Relaxed structures: F-43m GaAs(110) on P213 ZrOS(110)

2 cells of GaAs(110) on 1 of ZrOS(110), with [001] along [001]; the film is strained by +1.0% and +1.0% in the plane and −0.4% along its normal. The learned potential PET-MAD placed the film on the substrate, for up to three pairs of terminations. DFT then relaxed up to 6 Å on each side of the interface, with the rest of the substrate held and the rest of the film rigid, and the same atoms of each slab alone.

The strained slab of F-43m GaAs(110) alone (24 As and 24 Ga atoms), relaxed in r2SCAN+rVV10:
48
Lattice="5.708 0 0 0 8.0724 0 0 0 35.84" pbc="T T F"
As 0.099 1.98 6.759
As 0.099 6.016 6.759
Ga 4.628 3.998 7.431
Ga 4.628 8.034 7.432
Ga 1.35 1.98 8.89
Ga 1.35 6.016 8.89
As 2.77 3.998 8.98
As 2.77 8.034 8.981
As 5.659 1.98 10.94
As 5.659 6.016 10.94
Ga 4.234 3.998 10.974
Ga 4.234 8.034 10.974
Ga 1.37 1.978 12.946
As 2.787 3.997 12.946
Ga 1.37 6.014 12.946
As 2.787 8.033 12.946
As 5.641 1.979 14.935
Ga 4.224 3.996 14.935
As 5.641 6.015 14.935
Ga 4.224 8.032 14.935
Ga 1.37 1.978 16.924
As 2.787 3.997 16.924
Ga 1.37 6.014 16.924
As 2.787 8.033 16.924
As 5.641 1.979 18.912
Ga 4.224 3.996 18.913
As 5.641 6.015 18.912
Ga 4.224 8.032 18.913
Ga 1.37 1.978 20.901
As 2.787 3.997 20.901
Ga 1.37 6.014 20.901
As 2.787 8.033 20.901
As 5.641 1.979 22.89
Ga 4.224 3.996 22.89
As 5.641 6.015 22.89
Ga 4.224 8.032 22.89
Ga 1.384 1.978 24.863
As 2.811 3.996 24.892
Ga 1.384 6.014 24.863
As 2.811 8.033 24.892
As 5.629 1.975 26.854
Ga 4.211 3.994 26.945
As 5.629 6.011 26.854
Ga 4.211 8.03 26.945
Ga 1.774 1.972 28.416
Ga 1.774 6.008 28.416
As 2.962 3.989 29.08
As 2.962 8.025 29.08
